Relaxed structures: Pm-3m RuAl(100) on P4/nmm ThOS(001)

9 cells of RuAl(100) on 5 of ThOS(001), with [001] along [120]; the film is strained by −0.7% and −0.7% in the plane and +0.9% along its normal. The learned potential PET-MAD placed the film on the substrate, for up to three pairs of terminations. DFT then relaxed up to 6 Å on each side of the interface, with the rest of the substrate held and the rest of the film rigid, and the same atoms of each slab alone.

The interface (36 Al, 40 O, 36 Ru, 40 S and 40 Th atoms), relaxed in r2SCAN+rVV10:
192
Lattice="3.9669 7.9338 0 -7.9338 3.9669 0 0 0 50.4" pbc="T T F"
S -5.957 3.97 6.659
S -1.99 3.97 6.659
S 1.977 3.97 6.659
S -1.99 7.937 6.659
S 1.977 7.937 6.659
Th -0.001 1.981 7.788
Th -3.968 5.948 7.788
Th -0.001 5.948 7.788
Th -3.968 9.915 7.788
Th -0.001 9.915 7.788
O -1.981 1.984 9.119
O -7.931 3.967 9.118
O -3.965 3.967 9.118
O 0.002 3.967 9.118
O -5.948 5.951 9.119
O -1.981 5.951 9.119
O 1.986 5.951 9.119
O -3.965 7.934 9.118
O 0.002 7.934 9.118
O -1.981 9.918 9.119
Th -5.95 3.969 10.46
Th -1.983 3.969 10.46
Th 1.984 3.969 10.46
Th -1.983 7.935 10.46
Th 1.984 7.935 10.46
S -3.967 1.983 11.546
S 0 1.983 11.546
S -3.967 5.95 11.546
S 0 5.95 11.546
S -3.967 9.917 11.546
S -5.95 3.967 13.423
S -1.983 3.967 13.423
S 1.983 3.967 13.423
S -1.983 7.934 13.423
S 1.983 7.934 13.423
Th -3.967 1.983 14.51
Th 0 1.983 14.51
Th -3.967 5.95 14.51
Th 0 5.95 14.51
Th -3.967 9.917 14.51
O 0 0 15.861
O -1.983 1.983 15.861
O -3.967 3.967 15.861
O 0 3.967 15.861
O -5.95 5.95 15.861
O -1.983 5.95 15.861
O 1.983 5.95 15.861
O -3.967 7.934 15.861
O 0 7.934 15.861
O -1.983 9.917 15.861
Th -5.95 3.967 17.212
Th -1.983 3.967 17.212
Th 1.983 3.967 17.212
Th -1.983 7.934 17.212
Th 1.983 7.934 17.212
S -3.967 1.983 18.299
S 0 1.983 18.299
S -3.967 5.95 18.299
S 0 5.95 18.299
S -3.967 9.917 18.299
S -5.95 3.967 20.176
S -1.983 3.967 20.176
S 1.983 3.967 20.176
S -1.983 7.934 20.176
S 1.983 7.934 20.176
Th -3.967 1.983 21.263
Th 0 1.983 21.263
Th -3.967 5.95 21.263
Th 0 5.95 21.263
Th -3.967 9.917 21.263
O 0 0 22.614
O -1.983 1.983 22.614
O -3.967 3.967 22.614
O 0 3.967 22.614
O -5.95 5.95 22.614
O -1.983 5.95 22.614
O 1.983 5.95 22.614
O -3.967 7.934 22.614
O 0 7.934 22.614
O -1.983 9.917 22.614
Th -5.95 3.967 23.965
Th -1.983 3.967 23.965
Th 1.983 3.967 23.965
Th -1.983 7.934 23.965
Th 1.983 7.934 23.965
S -3.967 1.983 25.052
S 0 1.983 25.052
S -3.967 5.95 25.052
S 0 5.95 25.052
S -3.967 9.917 25.052
S -5.95 3.967 26.929
S -1.983 3.967 26.929
S 1.983 3.967 26.929
S -1.983 7.934 26.929
S 1.983 7.934 26.929
Th 0.019 1.978 28.019
Th -0.026 5.926 28.017
Th -3.982 5.971 28.022
Th -3.967 9.921 27.997
Th 0.02 9.906 28.002
O -7.888 3.979 29.348
O 0.008 7.875 29.307
O -1.936 9.956 29.29
O -1.933 1.944 29.352
O -0.017 3.921 29.422
O -3.972 4.014 29.411
O -2.062 5.94 29.372
O 1.935 5.916 29.365
O -4.004 7.975 29.36
O -5.926 5.983 29.48
Th -1.997 7.99 30.605
Th -2.016 3.882 30.72
Th -5.913 3.994 30.742
Th 2.038 7.844 30.685
Th 1.922 4.003 30.819
S 0.169 9.698 31.663
S -3.859 10.053 31.694
S -0.361 5.829 31.905
S 0.048 1.729 32.287
S -3.882 6.681 32.357
Ru -0.5 3.789 33.314
Ru -1.938 1.148 33.415
Ru -5.893 6.221 33.398
Ru -1.809 7.232 33.446
Ru -3.37 4.787 33.544
Ru -4.386 8.757 33.493
Ru -3.285 11.545 33.455
Ru -4.415 2.594 33.622
Ru 0.857 6.357 33.641
Al 1.479 4.29 34.934
Al 2.804 6.976 35.014
Al 0.115 8.281 35.03
Al -2.468 9.543 34.959
Al 0.082 1.653 35.061
Al -2.376 2.975 35.099
Al -5.327 4.383 35.125
Al -1.174 5.554 35.127
Al -3.825 6.884 35.121
Ru -1.853 0.983 36.531
Ru -4.504 2.325 36.494
Ru -7.175 3.619 36.53
Ru -3.18 4.933 36.534
Ru -5.857 6.32 36.541
Ru 0.83 6.275 36.523
Ru -1.838 7.607 36.512
Ru -4.48 8.913 36.486
Ru -0.478 3.63 36.553
Al 0.128 1.632 38.047
Al -2.518 2.961 38.026
Al -5.167 4.292 38.022
Al 1.479 4.327 38.05
Al -1.185 5.626 38.022
Al -3.831 6.945 38.019
Al 2.773 6.922 38.038
Al 0.13 8.261 38.018
Al -2.505 9.584 38.018
Ru -1.851 0.989 39.533
Ru -4.495 2.311 39.533
Ru -7.14 3.633 39.533
Ru -0.529 3.633 39.533
Ru -3.173 4.955 39.533
Ru -5.818 6.278 39.533
Ru 0.794 6.278 39.533
Ru -1.851 7.6 39.533
Ru -4.495 8.922 39.533
Al 0.133 1.649 40.993
Al -2.511 2.972 40.993
Al -5.156 4.294 40.993
Al 1.455 4.294 40.993
Al -1.189 5.616 40.993
Al -3.834 6.939 40.993
Al 2.778 6.939 40.993
Al 0.133 8.261 40.993
Al -2.511 9.583 40.993
Ru -1.85 0.988 42.549
Ru -4.495 2.31 42.549
Ru -7.139 3.632 42.549
Ru -0.528 3.632 42.549
Ru -3.172 4.955 42.549
Ru -5.817 6.277 42.549
Ru 0.794 6.277 42.549
Ru -1.85 7.599 42.549
Ru -4.495 8.921 42.549
Al 0.134 1.652 43.834
Al -2.51 2.975 43.834
Al -5.155 4.297 43.834
Al 1.456 4.297 43.834
Al -1.188 5.619 43.834
Al -3.833 6.942 43.834
Al 2.779 6.942 43.834
Al 0.134 8.264 43.834
Al -2.51 9.586 43.834

The strained slab of Pm-3m RuAl(100) alone (36 Al and 36 Ru atoms), relaxed in r2SCAN+rVV10:
72
Lattice="3.9669 7.9338 0 -7.9338 3.9669 0 0 0 24" pbc="T T F"
Ru -4.406 2.283 6.918
Ru -0.4 3.618 6.908
Ru -1.977 7.484 6.921
Ru 1.902 8.738 6.931
Ru -4.458 8.949 6.935
Ru -3.291 11.425 6.929
Ru -3.311 4.925 6.964
Ru -5.913 6.205 6.963
Ru 0.773 6.258 6.963
Al 0.02 1.548 8.32
Al -2.481 2.929 8.326
Al -5.256 4.198 8.353
Al 1.47 4.274 8.381
Al -1.243 5.55 8.351
Al -3.912 6.911 8.377
Al 2.724 6.869 8.422
Al -0.002 8.184 8.398
Al -2.491 9.517 8.366
Ru -4.518 2.264 9.843
Ru -0.553 3.569 9.827
Ru -3.236 4.889 9.812
Ru -5.889 6.207 9.821
Ru 2.043 8.862 9.834
Ru -3.228 11.501 9.848
Ru 0.733 6.214 9.854
Ru -1.921 7.524 9.865
Ru -4.522 8.868 9.866
Al 0.071 1.582 11.338
Al -2.549 2.921 11.338
Al -5.208 4.236 11.342
Al 1.411 4.23 11.343
Al -1.249 5.541 11.339
Al -3.901 6.862 11.345
Al 2.721 6.883 11.348
Al 0.075 8.199 11.347
Al -2.545 9.528 11.345
Ru -0.58 3.57 12.823
Ru -3.225 4.892 12.823
Ru -5.87 6.215 12.823
Ru 0.742 6.215 12.823
Ru -1.903 7.537 12.823
Ru -4.547 8.859 12.823
Ru 2.064 8.859 12.823
Ru -0.58 10.181 12.823
Ru -3.225 11.504 12.823
Al 0.081 1.586 14.284
Al -2.563 2.909 14.284
Al -5.208 4.231 14.284
Al 1.404 4.231 14.284
Al -1.241 5.553 14.284
Al -3.886 6.876 14.284
Al 2.726 6.876 14.284
Al 0.081 8.198 14.284
Al -2.563 9.52 14.284
Ru -0.58 3.569 15.84
Ru -3.224 4.891 15.84
Ru -5.869 6.214 15.84
Ru 0.743 6.214 15.84
Ru -1.902 7.536 15.84
Ru -4.547 8.858 15.84
Ru 2.065 8.858 15.84
Ru -0.58 10.181 15.84
Ru -3.224 11.503 15.84
Al 0.082 1.589 17.124
Al -2.562 2.912 17.124
Al -5.207 4.234 17.124
Al 1.405 4.234 17.124
Al -1.24 5.556 17.124
Al -3.885 6.878 17.124
Al 2.727 6.878 17.124
Al 0.082 8.201 17.124
Al -2.562 9.523 17.124
